Relaxed structures from a DFT study of TaN (P-6m2); WC-type structure, in shear on (0001) along [1-100]

They can include metastable forms, forms that only their symmetry keeps from distorting, and reference structures, such as a clean host or a free molecule. Many lattices were held, and may come from another functional.

The crystal (TaN), relaxed in r2SCAN with its shear strain held at 1.4% and its other strains free:
{"group": "Cm", "cell": {"a": 5.086, "b": 2.936, "c": 2.885, "beta": 90.8}, "sites": [["N", "2a", 0.1666, 0.5, 0.5], ["Ta", "2a", 0, 0, 0]]}

The crystal (TaN), relaxed in r2SCAN with its shear strain held at 3.5% and its other strains free:
{"group": "Cm", "cell": {"a": 5.087, "b": 2.936, "c": 2.888, "beta": 92.0}, "sites": [["N", "2a", 0.1664, 0.5, 0.5], ["Ta", "2a", 0.0002, 0, 0]]}

The crystal (TaN), relaxed in r2SCAN with its shear strain held at 7% and its other strains free:
{"group": "Cm", "cell": {"a": 5.094, "b": 2.936, "c": 2.899, "beta": 93.99}, "sites": [["N", "2a", 0.1657, 0.5, 0.5003], ["Ta", "2a", 0.0009, 0, 0.9997]]}

The crystal (TaN), relaxed in r2SCAN with its shear strain held at 10.5% and its other strains free:
{"group": "Cm", "cell": {"a": 5.11, "b": 2.933, "c": 2.915, "beta": 95.96}, "sites": [["N", "2a", 0.1644, 0.5, 0.5016], ["Ta", "2a", 0.0023, 0, 0.9984]]}

The crystal (TaN), relaxed in r2SCAN with its shear strain held at 14% and its other strains free:
{"group": "Cm", "cell": {"a": 5.142, "b": 2.924, "c": 2.938, "beta": 97.9}, "sites": [["N", "2a", 0.3387, 0, 0.4945], ["Ta", "2a", 0.4947, 0.5, 0.0055]]}

The crystal (TaN), relaxed in r2SCAN with its shear strain held at 17.5% and its other strains free:
{"group": "Cm", "cell": {"a": 5.191, "b": 2.912, "c": 2.964, "beta": 99.81}, "sites": [["N", "2a", 0.343, 0, 0.4884], ["Ta", "2a", 0.4904, 0.5, 0.0116]]}

The crystal (TaN), relaxed in r2SCAN with its shear strain held at 21% and its other strains free:
{"group": "Cm", "cell": {"a": 5.247, "b": 2.9, "c": 2.991, "beta": 101.68}, "sites": [["N", "2a", 0.3473, 0, 0.4824], ["Ta", "2a", 0.4861, 0.5, 0.0176]]}

The crystal (TaN), relaxed in r2SCAN with its shear strain held at 19.25% and its other strains free:
{"group": "Cm", "cell": {"a": 5.219, "b": 2.905, "c": 2.978, "beta": 100.75}, "sites": [["N", "2a", 0.3451, 0, 0.4854], ["Ta", "2a", 0.4883, 0.5, 0.0146]]}

The crystal (TaN), relaxed in r2SCAN with its shear strain held at 15.89% and its other strains free:
{"group": "Cm", "cell": {"a": 5.167, "b": 2.917, "c": 2.952, "beta": 98.93}, "sites": [["N", "2a", 0.3409, 0, 0.4914], ["Ta", "2a", 0.4925, 0.5, 0.0086]]}

The crystal (TaN), relaxed in PBEsol with its shear strain held at 1.4% and its other strains free:
{"group": "Cm", "cell": {"a": 5.066, "b": 2.925, "c": 2.872, "beta": 90.8}, "sites": [["N", "2a", 0.1666, 0.5, 0.5], ["Ta", "2a", 0, 0, 0]]}

The crystal (TaN), relaxed in PBEsol with its shear strain held at 3.5% and its other strains free:
{"group": "Cm", "cell": {"a": 5.068, "b": 2.925, "c": 2.875, "beta": 92.0}, "sites": [["N", "2a", 0.1664, 0.5, 0.5], ["Ta", "2a", 0.0002, 0, 0]]}

The crystal (TaN), relaxed in PBEsol with its shear strain held at 7% and its other strains free:
{"group": "Cm", "cell": {"a": 5.076, "b": 2.924, "c": 2.886, "beta": 93.99}, "sites": [["N", "2a", 0.1657, 0.5, 0.5003], ["Ta", "2a", 0.001, 0, 0.9997]]}

The crystal (TaN), relaxed in PBEsol with its shear strain held at 10.5% and its other strains free:
{"group": "Cm", "cell": {"a": 5.092, "b": 2.922, "c": 2.902, "beta": 95.96}, "sites": [["N", "2a", 0.1641, 0.5, 0.5019], ["Ta", "2a", 0.0026, 0, 0.9981]]}

The crystal (TaN), relaxed in PBEsol with its shear strain held at 14% and its other strains free:
{"group": "Cm", "cell": {"a": 5.124, "b": 2.914, "c": 2.924, "beta": 97.9}, "sites": [["N", "2a", 0.3389, 0, 0.4941], ["Ta", "2a", 0.4944, 0.5, 0.0059]]}

The crystal (TaN), relaxed in PBEsol with its shear strain held at 17.5% and its other strains free:
{"group": "Cm", "cell": {"a": 5.174, "b": 2.902, "c": 2.949, "beta": 99.81}, "sites": [["N", "2a", 0.3434, 0, 0.4878], ["Ta", "2a", 0.4899, 0.5, 0.0122]]}

The crystal (TaN), relaxed in PBEsol with its shear strain held at 21% and its other strains free:
{"group": "Cm", "cell": {"a": 5.23, "b": 2.891, "c": 2.975, "beta": 101.7}, "sites": [["N", "2a", 0.3478, 0, 0.4819], ["Ta", "2a", 0.4856, 0.5, 0.0181]]}

The crystal (TaN), relaxed in PBEsol with its shear strain held at 12.25% and its other strains free:
{"group": "Cm", "cell": {"a": 5.106, "b": 2.918, "c": 2.913, "beta": 96.94}, "sites": [["N", "2a", 0.1628, 0.5, 0.5036], ["Ta", "2a", 0.0039, 0, 0.9964]]}

The crystal (TaN), relaxed in PBEsol with its shear strain held at 15.35% and its other strains free:
{"group": "Cm", "cell": {"a": 5.141, "b": 2.909, "c": 2.933, "beta": 98.64}, "sites": [["N", "2a", 0.3405, 0, 0.4919], ["Ta", "2a", 0.4928, 0.5, 0.0081]]}

The crystal (TaN), relaxed in RPBE with its shear strain held at 1.4% and its other strains free:
{"group": "Cm", "cell": {"a": 5.134, "b": 2.964, "c": 2.913, "beta": 90.8}, "sites": [["N", "2a", 0.1666, 0.5, 0.5], ["Ta", "2a", 0, 0, 0]]}

The crystal (TaN), relaxed in RPBE with its shear strain held at 3.5% and its other strains free:
{"group": "Cm", "cell": {"a": 5.137, "b": 2.964, "c": 2.916, "beta": 92.0}, "sites": [["N", "2a", 0.1665, 0.5, 0.5], ["Ta", "2a", 0.0002, 0, 0]]}

The crystal (TaN), relaxed in RPBE with its shear strain held at 7% and its other strains free:
{"group": "Cm", "cell": {"a": 5.144, "b": 2.963, "c": 2.927, "beta": 93.99}, "sites": [["N", "2a", 0.1657, 0.5, 0.5003], ["Ta", "2a", 0.001, 0, 0.9997]]}

The crystal (TaN), relaxed in RPBE with its shear strain held at 10.5% and its other strains free:
{"group": "Cm", "cell": {"a": 5.163, "b": 2.961, "c": 2.944, "beta": 95.96}, "sites": [["N", "2a", 0.1641, 0.5, 0.5018], ["Ta", "2a", 0.0025, 0, 0.9982]]}

The crystal (TaN), relaxed in RPBE with its shear strain held at 14% and its other strains free:
{"group": "Cm", "cell": {"a": 5.199, "b": 2.95, "c": 2.966, "beta": 97.9}, "sites": [["N", "2a", 0.339, 0, 0.4937], ["Ta", "2a", 0.4943, 0.5, 0.0063]]}

The crystal (TaN), relaxed in RPBE with its shear strain held at 17.5% and its other strains free:
{"group": "Cm", "cell": {"a": 5.253, "b": 2.936, "c": 2.992, "beta": 99.81}, "sites": [["N", "2a", 0.3435, 0, 0.4872], ["Ta", "2a", 0.4899, 0.5, 0.0128]]}

The crystal (TaN), relaxed in RPBE with its shear strain held at 12.25% and its other strains free:
{"group": "Cm", "cell": {"a": 5.179, "b": 2.956, "c": 2.954, "beta": 96.94}, "sites": [["N", "2a", 0.1627, 0.5, 0.5038], ["Ta", "2a", 0.0039, 0, 0.9962]]}

The crystal (TaN), relaxed in RPBE with its shear strain held at 15.24% and its other strains free:
{"group": "Cm", "cell": {"a": 5.216, "b": 2.946, "c": 2.975, "beta": 98.58}, "sites": [["N", "2a", 0.3405, 0, 0.4916], ["Ta", "2a", 0.4928, 0.5, 0.0084]]}
